Relaxed surfaces of Tl7AlSb8 (F-43m)

Miller indices refer to the conventional cell with roughly a = 13.2 Å. A slab's termination, or an adsorbate's site, needn't be the most stable one. Unless it was free, the lattice is the bulk crystal's, which may come from another functional.

A (110) slab (3 Al, 24 Sb and 21 Tl atoms), relaxed in r2SCAN+rVV10 with the first 24 atoms held:
48
Lattice="9.3127 0 0 0 13.1702 0 0 0 28.3691" pbc="T T F"
Tl 2.338 3.293 11.847
Tl 6.975 3.293 11.847
Sb 0 8.157 11.751
Sb 0 1.646 11.856
Sb 4.656 8.231 11.856
Tl 2.318 9.878 11.866
Tl 6.994 9.878 11.866
Sb 4.656 1.572 11.962
Al 4.656 0 14.185
Sb 2.328 4.939 14.185
Sb 6.985 4.939 14.185
Tl 0 6.599 14.185
Tl 4.656 6.585 14.185
Sb 2.434 11.599 14.185
Sb 6.879 11.599 14.185
Tl 0 13.156 14.185
Sb 4.656 1.572 16.407
Sb 0 1.646 16.513
Tl 2.338 3.293 16.523
Tl 6.975 3.293 16.523
Sb 4.656 8.231 16.513
Tl 2.318 9.878 16.503
Tl 6.994 9.878 16.503
Sb 0 8.157 16.618
Sb -0.001 8.921 7.811
Sb 0 3.718 7.865
Tl 4.656 3.051 8.772
Tl 4.658 7.188 8.821
Tl 1.718 1.234 9.189
Tl 7.598 1.233 9.188
Sb 1.423 11.013 9.209
Sb 7.887 11.012 9.207
Sb 2.077 4.997 9.404
Sb 7.235 4.996 9.404
Al -0.001 6.771 9.568
Tl 4.656 11.991 10.165
Tl 4.657 11.991 18.204
Al 0.001 6.771 18.801
Sb 2.078 4.996 18.965
Sb 7.235 4.997 18.965
Tl 1.715 1.233 19.181
Tl 7.595 1.234 19.18
Sb 1.426 11.012 19.162
Sb 7.889 11.013 19.161
Tl 4.655 7.188 19.548
Tl 4.657 3.051 19.597
Sb 0 3.718 20.504
Sb 0.001 8.921 20.558

A (100) slab (2 Al, 16 Sb and 14 Tl atoms), relaxed in r2SCAN+rVV10 with the first 12 atoms held:
32
Lattice="9.3127 0 0 0 9.3127 0 0 0 27.5702" pbc="T T F"
Sb 2.328 0 12.139
Sb 6.985 0 12.139
Sb 2.434 4.656 12.064
Sb 6.879 4.656 12.064
Tl 2.318 2.338 13.785
Tl 6.994 2.338 13.785
Tl 2.318 6.975 13.785
Tl 6.994 6.975 13.785
Sb 4.656 2.328 15.431
Sb 4.656 6.985 15.431
Sb 0 2.222 15.506
Sb 0 7.09 15.506
Sb 0.964 2.353 8.718
Sb 8.348 6.96 8.718
Sb 3.863 2.511 8.884
Sb 5.45 6.801 8.884
Tl 7.035 2.345 9.291
Tl 2.278 6.968 9.291
Tl 0 0 10.362
Tl 4.656 0 10.396
Tl 0 4.656 10.362
Al 4.656 4.656 10.509
Al 0 0 17.062
Tl 4.656 0 17.175
Tl 0 4.656 17.208
Tl 4.656 4.656 17.208
Tl 2.311 2.379 18.279
Tl 7.001 6.934 18.279
Sb 7.168 0.793 18.686
Sb 2.145 8.519 18.686
Sb 7.01 3.692 18.852
Sb 2.303 5.621 18.852

A (210) slab (4 Al, 32 Sb and 28 Tl atoms), relaxed in r2SCAN+rVV10 with the first 20 atoms held:
64
Lattice="13.1702 0 0 -6.5851 14.7247 0 0 0 26.1798" pbc="T T F"
Sb 5.014 12.483 11.517
Sb 1.646 5.154 11.617
Sb -1.646 12.516 11.617
Sb 8.157 5.053 11.651
Tl -3.293 10.295 12.347
Tl 0 2.945 12.354
Al 6.585 2.945 12.354
Tl 3.293 10.32 12.36
Sb 1.646 0.736 13.09
Sb 8.157 0.837 13.056
Sb 4.939 8.099 13.09
Sb -1.572 8.132 13.19
Tl 3.293 5.884 13.839
Tl 9.878 5.896 13.814
Tl 0.014 13.252 13.826
Tl 6.571 13.252 13.826
Sb 5.014 3.648 14.462
Sb -1.646 3.681 14.562
Sb 1.572 10.943 14.596
Sb -4.939 11.044 14.562
Tl 12.46 0.145 7.373
Sb -2.45 11.92 7.419
Tl 5.987 0.079 7.55
Sb 4.532 11.741 7.568
Sb 5.191 6.666 8.31
Sb 2.39 13.572 8.343
Sb -1.53 6.758 8.385
Tl -2.902 9.29 8.542
Tl 3.769 9.132 8.602
Sb -4.554 13.522 8.571
Tl 0.052 11.985 9.351
Al 6.606 11.857 9.472
Tl 3.832 4.646 9.821
Tl 10.314 4.625 9.787
Sb 11.756 2.139 9.934
Sb 5.286 2.161 10.106
Sb 1.466 9.597 10.176
Sb 7.973 9.655 10.2
Tl 9.921 0.066 10.846
Tl -0.113 7.301 10.842
Tl 6.505 7.273 10.825
Tl 3.347 0.096 10.86
Tl 3.255 1.513 15.348
Tl 9.748 1.563 15.341
Al 0.053 8.827 15.258
Tl 6.58 8.828 15.382
Sb -1.843 13.879 15.971
Sb 4.706 13.963 15.964
Sb 1.712 6.816 16.137
Sb 8.424 6.687 16.228
Tl 0.53 4.146 16.417
Tl 7.13 4.105 16.385
Tl 3.334 11.529 16.822
Tl -3.334 11.55 16.895
Al -6.311 14.323 17.391
Tl -1.808 6.639 17.527
Sb -1.043 9.809 17.589
Tl 0.437 14.246 17.618
Sb 1.686 1.868 17.776
Sb 8.442 2.032 17.885
Sb 5.62 10.025 17.883
Sb 0.948 11.578 18.738
Sb 7.516 12.068 18.683
Tl 2.654 8.701 18.754

A (210) slab (4 Al, 32 Sb and 28 Tl atoms), relaxed in r2SCAN+rVV10 with the first 24 atoms held:
64
Lattice="13.1702 0 0 -6.5851 14.7247 0 0 0 26.0795" pbc="T T F"
Sb 5.014 9.538 11.417
Sb 1.646 2.209 11.517
Sb -1.646 9.571 11.517
Sb 8.157 2.108 11.551
Tl 9.878 7.35 12.247
Tl 0 0 12.253
Al 6.585 0 12.253
Tl 3.293 7.375 12.26
Sb 4.939 5.154 12.99
Sb -4.939 12.516 12.99
Sb 1.572 12.616 12.956
Sb -1.572 5.187 13.09
Tl 3.293 2.939 13.738
Tl 9.878 2.951 13.713
Tl 0.014 10.307 13.726
Tl 6.571 10.307 13.726
Sb 5.014 0.703 14.362
Sb 11.524 0.736 14.462
Sb 1.572 7.998 14.495
Sb 8.231 8.099 14.462
Al 0 5.89 15.198
Tl 6.585 5.89 15.198
Tl 3.293 13.24 15.192
Tl -3.293 13.265 15.204
Tl 5.714 12.199 7.096
Sb 4.465 8.932 7.327
Sb 5.278 3.761 8.178
Sb 2.351 10.717 8.194
Sb -1.527 3.556 8.329
Sb 8.301 10.873 8.262
Tl 3.909 6.283 8.382
Tl 1.389 13.948 8.668
Tl 9.661 5.415 8.86
Al 6.459 9.268 9.19
Tl 3.852 1.784 9.712
Tl 10.333 1.42 9.792
Tl 0.564 9.143 9.757
Sb 5.322 13.782 9.813
Sb 1.611 6.507 10.023
Sb -1.425 13.943 10.099
Sb 7.8 6.989 10.163
Tl -3.479 11.777 10.593
Tl 6.518 4.379 10.728
Tl -0.132 4.343 10.784
Tl 3.387 11.843 10.791
Sb 4.603 10.82 15.894
Sb 1.563 3.79 16
Sb 8.424 3.889 16.003
Sb -1.428 11.158 16.099
Tl 7.212 1.295 16.202
Tl 0.081 1.279 16.716
Tl -3.355 9.102 16.659
Tl 3.267 8.206 16.833
Al 6.782 11.443 17.221
Sb -1.319 6.857 17.311
Sb -4.935 13.667 17.559
Tl 10.829 4.066 17.769
Sb 5.743 7.018 17.766
Sb 2.343 14.357 17.776
Tl 1.217 10.915 17.875
Sb 7.525 9.195 18.49
Sb 11.025 1.337 18.719
Tl 2.846 5.138 18.701
Sb 0.937 7.791 18.759
